Crystal record: Cs3RbBr3I (Amm2)

This crystal was built from Fr4Br3I (Cmmm; itself a constructed crystal) by replacing Fr by Rb, then replacing 75% of the Rb by Cs in an ordered pattern.

How was it computed?
The geometry is from r2SCAN (our DFT code, 500 eV cutoff) under symmetry constraints. Single-point runs followed with G0W0@HSE06 (VASP). Values from PBEsol (our DFT code) follow a separate relaxation.

Computing times, on virtual CPUs of a shared Intel Xeon server
Method | k-points | One run
r2SCAN (our DFT code) | 3×3×5 | 86 s on 1 CPU
PBEsol (our DFT code) | 3×3×5 | 36 s on 1 CPU
r2SCAN+D3(BJ)-ATM (our DFT code) | 3×3×5 | 1.9 min on 1 CPU
HSE06 (our DFT code) | 2×2×3 | 81 s on 1 CPU
DD-PBE0 (our DFT code) | 2×2×3 | 2.2 min on 1 CPU
G0W0@HSE06 (VASP) | 1×1×2 | not given
evGW0@r2SCAN (VASP) | 2×2×2 | not given
One run is the wall time to compute the 8-atom cell from scratch, at fixed geometry with those k-points, plus any analysis of its bands, orbitals and charges, which differs between methods. One run of DD-PBE0 (our DFT code) leaves out the run for its permittivity.

The G0W0@HSE06 gap is rough, as its basis and k-mesh aren't fully converged. Spin-orbit coupling is left out of the properties listed below, though the crystal holds I. The formation energy's elemental references include the Br2 molecule and the I2 molecule.

Where are the atoms?
data_Cs3RbBr3I
_symmetry_space_group_name_H-M 'Amm2'
_symmetry_Int_Tables_number 38
_cell_length_a 5.175
_cell_length_b 14.736
_cell_length_c 10.382
_cell_angle_alpha 90
_cell_angle_beta 90
_cell_angle_gamma 90
loop_
_atom_site_label
_atom_site_fract_x
_atom_site_fract_y
_atom_site_fract_z
Br1 0.5 0 0.9891
Br2 0 0.2546 0.2507
I1 0.5 0 0.5098
Cs1 0 0 0.2383
Rb1 0 0 0.7608
Cs2 0.5 0.2441 0.0003

What does the calculation predict?
Property | r2SCAN | G0W0@HSE06 | PBEsol
Band gap (eV) | 4.55 | 6.47 | 3.99
Formation energy (eV/atom) | −2.044 | n/a | −1.836
Volume per atom (Å³) | 49.48 | n/a | 47.11
Bulk modulus (GPa) | n/a | n/a | 12

In r2SCAN the gap is direct; the valence edge is mainly I p; the conduction edge is mainly Cs s. The self-consistent evGW0@r2SCAN in the program VASP gives a band gap of 6.63 eV.

What is known of its stability?
At 0 K, r2SCAN finds a vibration that is very soft or unstable.